Relaxed surfaces of Sc2PAs (I41/amd)

Miller indices refer to the conventional cell with roughly a = 5.4 Å, c = 10.8 Å. A slab's termination, or an adsorbate's site, needn't be the most stable one. Unless it was free, the lattice is the bulk crystal's, which may come from another functional.

A (100) slab (8 As, 8 P and 16 Sc atoms), relaxed in RPBE:
32
Lattice="5.4492 0 0 0 10.897 0 0 0 23.0737" pbc="T T F"
As 0 5.438 7.286
As 2.725 8.183 7.286
P 0 0.012 7.428
P 2.725 2.712 7.428
Sc 2.725 0.053 7.567
Sc 0 2.672 7.567
Sc 2.725 5.391 7.584
Sc 0 8.23 7.584
Sc 0 5.491 10.113
Sc 2.725 8.13 10.113
As 0 2.728 10.226
Sc 2.725 2.765 10.165
P 2.725 5.451 10.189
P 0 8.17 10.189
Sc 0 10.856 10.165
As 2.725 10.893 10.226
As 0 5.445 12.848
As 2.725 8.176 12.848
P 0 0.003 12.885
P 2.725 2.722 12.885
Sc 2.725 5.407 12.909
Sc 0 8.214 12.909
Sc 2.725 0.043 12.961
Sc 0 2.682 12.961
Sc 2.725 2.782 15.489
Sc 0 5.501 15.507
Sc 2.725 8.12 15.507
Sc 0 10.84 15.489
P 2.725 5.461 15.645
P 0 8.161 15.645
As 0 2.735 15.788
As 2.725 10.887 15.788

A (100) slab with O added as an adsorbate (16 As, 1 O, 16 P and 32 Sc atoms), relaxed in RPBE with the first 32 atoms held:
65
Lattice="-10.8983 0 0 -5.4492 -10.897 0 0 0 23.0737" pbc="T T F"
As -10.898 -5.459 6.036
As -5.449 -5.459 6.036
As -8.174 -2.714 6.036
As -2.725 -2.714 6.036
P -10.898 -10.885 6.178
P -5.449 -10.885 6.178
P -13.623 -8.185 6.178
P -8.174 -8.185 6.178
Sc -13.623 -10.845 6.317
Sc -8.174 -10.845 6.317
Sc -10.898 -8.225 6.317
Sc -5.449 -8.225 6.317
Sc -13.623 -5.506 6.334
Sc -8.174 -5.506 6.334
Sc -10.898 -2.667 6.334
Sc -5.449 -2.667 6.334
Sc -13.623 -8.132 8.915
Sc -8.174 -8.132 8.915
Sc -10.898 -5.406 8.863
P -8.174 -5.446 8.939
Sc -5.449 -5.406 8.863
P -2.725 -5.446 8.939
Sc -8.174 -2.767 8.863
Sc -2.725 -2.767 8.863
P -10.898 -2.727 8.939
P -5.449 -2.727 8.939
Sc -10.898 -0.041 8.915
Sc -5.449 -0.041 8.915
As -10.898 -8.169 8.976
As -5.449 -8.169 8.976
As -8.174 -0.004 8.976
As -2.725 -0.004 8.976
P -10.901 -10.89 11.632
P -13.635 -8.177 11.642
P -8.181 -8.191 11.615
As -10.92 -5.452 11.584
Sc -8.189 -5.503 11.649
As -5.461 -5.443 11.627
As -8.157 -2.728 11.627
Sc -5.448 -2.689 11.627
As -2.713 -2.727 11.605
P -10.889 0.001 11.639
Sc -13.623 -10.864 11.72
Sc -8.173 -10.864 11.709
Sc -10.913 -8.212 11.696
Sc -5.457 -8.212 11.714
Sc -13.64 -5.492 11.668
Sc -10.879 -2.685 11.658
Sc -10.9 -10.818 14.234
Sc -13.651 -8.118 14.249
Sc -8.192 -8.147 14.216
Sc -10.929 -5.407 14.245
Sc -10.876 -0.048 14.245
P -8.291 -5.544 14.289
Sc -5.532 -5.34 14.33
Sc -8.105 -2.857 14.326
Sc -2.57 -2.794 14.263
P -2.76 -5.439 14.406
P -10.833 -2.746 14.427
P -5.25 -2.568 14.406
As -8.162 -0.036 14.549
As -2.714 -0.024 14.5
As -5.475 -8.154 14.559
As -10.93 -8.136 14.555
O -6.31 -3.579 15.299

A (100) slab with O added as an adsorbate (16 As, 1 O, 16 P and 32 Sc atoms), relaxed in RPBE with the first 32 atoms held:
65
Lattice="-10.8983 0 0 -5.4492 -10.897 0 0 0 23.0737" pbc="T T F"
As -10.898 -5.459 6.036
As -5.449 -5.459 6.036
As -8.174 -2.714 6.036
As -2.725 -2.714 6.036
P -10.898 -10.885 6.178
P -5.449 -10.885 6.178
P -13.623 -8.185 6.178
P -8.174 -8.185 6.178
Sc -13.623 -10.845 6.317
Sc -8.174 -10.845 6.317
Sc -10.898 -8.225 6.317
Sc -5.449 -8.225 6.317
Sc -13.623 -5.506 6.334
Sc -8.174 -5.506 6.334
Sc -10.898 -2.667 6.334
Sc -5.449 -2.667 6.334
Sc -13.623 -8.132 8.915
Sc -8.174 -8.132 8.915
Sc -10.898 -5.406 8.863
P -8.174 -5.446 8.939
Sc -5.449 -5.406 8.863
P -2.725 -5.446 8.939
Sc -8.174 -2.767 8.863
Sc -2.725 -2.767 8.863
P -10.898 -2.727 8.939
P -5.449 -2.727 8.939
Sc -10.898 -0.041 8.915
Sc -5.449 -0.041 8.915
As -10.898 -8.169 8.976
As -5.449 -8.169 8.976
As -8.174 -0.004 8.976
As -2.725 -0.004 8.976
P -13.635 -8.162 11.623
P -8.173 -8.181 11.639
As -10.915 -5.475 11.578
As -5.475 -5.457 11.601
Sc -2.75 -5.484 11.637
Sc -10.915 -2.704 11.649
As -8.19 -2.696 11.644
As -2.746 -2.72 11.581
P -5.414 -0.012 11.624
Sc -8.133 -10.861 11.711
Sc -13.59 -10.836 11.696
Sc -10.908 -8.236 11.712
Sc -5.46 -8.232 11.724
Sc -8.195 -5.489 11.668
Sc -5.469 -2.693 11.664
P -10.853 -0.011 11.677
Sc -8.19 -8.119 14.244
Sc -13.701 -7.961 14.222
Sc -10.935 -5.457 14.233
Sc -2.766 -2.789 14.242
Sc -5.239 -0.128 14.223
Sc -5.507 -5.405 14.265
P -11.045 -2.883 14.28
Sc -10.763 -0.177 14.335
P -8.229 -5.45 14.42
P -2.789 -5.405 14.402
P -5.501 -2.755 14.402
Sc -8.285 -2.729 14.351
As -10.945 -8.227 14.499
As -5.479 -8.194 14.546
As -13.307 -10.616 14.647
As -2.613 -0.034 14.574
O -9.105 -1.037 15.282
